Relaxed surfaces of AgAlSe2 (I-42d)

Miller indices refer to the conventional cell with roughly a = 6.0 Å, c = 10.9 Å. A slab's termination, or an adsorbate's site, needn't be the most stable one. Unless it was free, the lattice is the bulk crystal's, which may come from another functional.

A (101) slab (6 Ag, 6 Al and 12 Se atoms), relaxed in r2SCAN with the first 10 atoms held:
24
Lattice="6.0042 0 0 -3.0021 6.2328 0 0 0 29.3307" pbc="T T F"
Ag 3.002 2.393 11.607
Se 1.501 0.365 12.462
Al 0 4.787 12.923
Se -1.276 2.867 13.58
Al 0 0.947 14.238
Se 1.501 5.369 14.699
Ag 3.002 3.341 15.553
Se 1.276 1.421 16.211
Ag 0 5.734 16.869
Se -1.501 3.706 17.724
Se 1.545 3.22 7.276
Se -1.313 5.631 8.099
Al 2.628 1.525 8.379
Al 0.02 3.838 8.955
Se 4.619 1.913 9.542
Ag -2.826 6.04 10.206
Se 1.269 4.315 10.958
Al 0.006 1.91 18.181
Se 1.757 6.193 18.832
Al 3.09 4.317 19.597
Se 1.64 2.374 19.891
Ag -0.304 6.189 20.417
Ag -0.169 3.433 21.206
Se -2.102 4.857 21.736

A (110) slab (6 Ag, 6 Al and 12 Se atoms), relaxed in r2SCAN:
24
Lattice="6.9181 0 0 -1.7071 6.7042 0 0 0 25.332" pbc="T T F"
Se -0.651 5.685 6.785
Se 3.758 2.715 7.511
Ag 3.039 0.147 7.944
Al 5.835 3.771 7.959
Ag -1.45 6.405 9.152
Se 0.358 2.487 9.327
Al 2.615 3.328 9.504
Se 2.87 5.712 9.745
Se 3.611 2.369 11.48
Ag -0.819 3.334 11.568
Se -0.497 5.989 11.674
Al 1.808 6.681 11.667
Se 2.962 5.989 13.658
Al -1.651 6.681 13.665
Ag 2.64 3.334 13.764
Se 0.152 2.369 13.852
Se -0.589 5.712 15.587
Al -0.844 3.328 15.828
Se 3.817 2.487 16.005
Ag 2.009 6.405 16.18
Ag 6.498 0.147 17.388
Al 2.376 3.771 17.373
Se 0.299 2.715 17.821
Se 2.808 5.685 18.547

A (102) slab (12 Ag, 12 Al and 24 Se atoms), relaxed in r2SCAN:
48
Lattice="6.0042 0 0 0 16.234 0 0 0 24.8037" pbc="T T F"
Se 4.478 2.223 6.831
Se 4.864 6.038 7.122
Se 4.124 14.117 7.158
Se 4.548 9.847 7.565
Ag 5.472 0.001 7.827
Al 5.532 3.902 7.92
Ag 5.66 12.319 8.063
Al 5.686 7.941 8.231
Ag 3.401 1.698 9.142
Ag 3.22 5.589 9.155
Se 1.78 7.916 9.23
Al 3.114 14.048 9.233
Se 1.331 3.723 9.428
Al 3.073 9.992 9.428
Se 1.809 11.984 9.441
Se 1.559 15.93 9.46
Ag 0.064 7.751 11.203
Se 4.486 14.062 11.252
Al 0.068 15.857 11.326
Se 4.352 9.756 11.438
Ag 5.992 11.895 11.377
Se 4.736 1.644 11.467
Al 0.076 3.62 11.468
Se 4.592 5.515 11.474
Se 1.59 3.675 13.329
Al 3.078 5.57 13.336
Se 1.734 7.545 13.336
Ag 2.99 13.528 13.426
Se 1.35 15.667 13.366
Al 3.07 9.567 13.478
Ag 3.066 1.438 13.601
Se 1.484 11.361 13.551
Se 4.562 9.494 15.343
Se 4.333 5.466 15.375
Se 4.811 13.439 15.363
Al 0.071 15.432 15.376
Se 4.782 1.273 15.573
Ag 0.218 3.6 15.648
Al 0.112 11.375 15.571
Ag 0.399 7.491 15.662
Al 2.684 1.248 16.572
Ag 2.658 13.104 16.741
Al 2.53 5.287 16.883
Ag 2.47 9.188 16.977
Se 1.546 15.576 17.238
Se 1.122 11.306 17.646
Se 1.862 3.152 17.682
Se 1.476 6.966 17.973

A (211) slab (8 Ag, 8 Al and 16 Se atoms), relaxed in r2SCAN with the first 13 atoms held:
32
Lattice="6.9181 0 0 -0.8984 10.9158 0 0 0 24.6019" pbc="T T F"
Se 0.981 0 10.329
Ag 1.707 6.176 10.459
Se 6.147 7.126 10.688
Al 0.854 2.263 11.111
Se 5.488 2.981 11.242
Al 6.02 9.265 11.763
Se 3.736 9.859 12.187
Ag 5.166 5.351 12.415
Se 2.688 6.177 12.936
Ag 4.313 1.437 13.067
Se 1.834 2.386 13.295
Al 2.561 8.439 13.719
Se 0.277 9.157 13.85
Se 4.922 4.893 7.647
Se 4.043 1.109 7.657
Ag 0.384 4.644 8.284
Se 2.543 7.815 8.542
Ag 6.108 0.333 8.682
Al 4.371 2.956 9.03
Al 4.414 6.69 9.107
Ag 2.696 10.23 9.628
Se 2.146 3.652 9.722
Al 1.772 4.51 14.407
Se 6.386 5.117 14.857
Ag 5.539 7.594 15.114
Ag 1.371 0.588 15.299
Se 5.566 1.263 15.475
Al 4.846 3.48 15.569
Se 3.292 8.473 15.987
Se 2.918 4.337 16.445
Al 2.919 10.79 16.403
Se 2.148 0.519 17.724
